Relaxed crystal structures

CoP4O11 (P21/c), relaxed in r2SCAN+U:
{"group": "P2_1/c", "cell": {"a": 5.374, "b": 22.302, "c": 7.464, "beta": 110.24}, "sites": [["Co", "4e", 0.0042, 0.1141, 0.3704], ["P", "4e", 0.3074, 0.072, 0.8116], ["P", "4e", 0.3224, 0.6783, 0.5525], ["P", "4e", 0.3953, 0.6955, 0.9655], ["P", "4e", 0.4011, 0.0355, 0.2057], ["O", "4e", 0.0734, 0.0758, 0.639], ["O", "4e", 0.0868, 0.6549, 0.4033], ["O", "4e", 0.1901, 0.6826, 0.0493], ["O", "4e", 0.2179, 0.0452, 0.3101], ["O", "4e", 0.2315, 0.0452, 0.979], ["O", "4e", 0.2541, 0.6943, 0.7338], ["O", "4e", 0.3418, 0.5659, 0.2524], ["O", "4e", 0.3525, 0.1629, 0.4848], ["O", "4e", 0.4281, 0.1357, 0.883], ["O", "4e", 0.4469, 0.5369, 0.7028], ["O", "4e", 0.4622, 0.7335, 0.4977]]}

CoO (R-3m), relaxed in r2SCAN+U:
{"group": "R-3m", "cell": {"a": 3.054, "c": 17.045}, "sites": [["Co", "3a", 0, 0, 0], ["Co", "3b", 0, 0, 0.5], ["O", "6c", 0, 0, 0.1056]]}

CoO (C2), relaxed in r2SCAN+U:
{"group": "C2", "cell": {"a": 5.23, "b": 3.014, "c": 54.916, "beta": 90.17}, "sites": [["Co", "2a", 0, 0, 0], ["Co", "2b", 0, 0.0113, 0.5], ["Co", "4c", 0.0006, 0.9879, 0.7685], ["Co", "4c", 0.0009, 0.9938, 0.0968], ["Co", "4c", 0.0027, 0.0066, 0.6339], ["Co", "4c", 0.1638, 0.5114, 0.4109], ["Co", "4c", 0.1651, 0.4873, 0.8135], ["Co", "4c", 0.1659, 0.4926, 0.2764], ["Co", "4c", 0.1658, 0.4983, 0.9486], ["Co", "4c", 0.1684, 0.4922, 0.1417], ["Co", "4c", 0.1676, 0.4974, 0.6788], ["Co", "4c", 0.1681, 0.5113, 0.5446], ["O", "4c", 0.0004, 0.9915, 0.2987], ["O", "4c", 0.001, 0.0002, 0.0327], ["O", "4c", 0.0021, 0.0112, 0.5668], ["O", "4c", 0.0028, 0.9936, 0.1641], ["O", "4c", 0.1649, 0.502, 0.3436], ["O", "4c", 0.166, 0.4913, 0.8805], ["O", "4c", 0.166, 0.5113, 0.4777], ["O", "4c", 0.1673, 0.4809, 0.209], ["O", "4c", 0.1684, 0.498, 0.0748], ["O", "4c", 0.1686, 0.4942, 0.746], ["O", "4c", 0.1706, 0.5124, 0.6114]]}

CoO (R3m), relaxed in r2SCAN+U:
{"group": "R3m", "cell": {"a": 3.089, "c": 32.209}, "sites": [["Co", "3a", 0, 0, 0], ["Co", "3a", 0, 0, 0.4164], ["Co", "3a", 0, 0, 0.8375], ["Co", "3a", 0, 0, 0.5804], ["O", "3a", 0, 0, 0.0571], ["O", "3a", 0, 0, 0.4747], ["O", "3a", 0, 0, 0.2091], ["O", "3a", 0, 0, 0.9446]]}
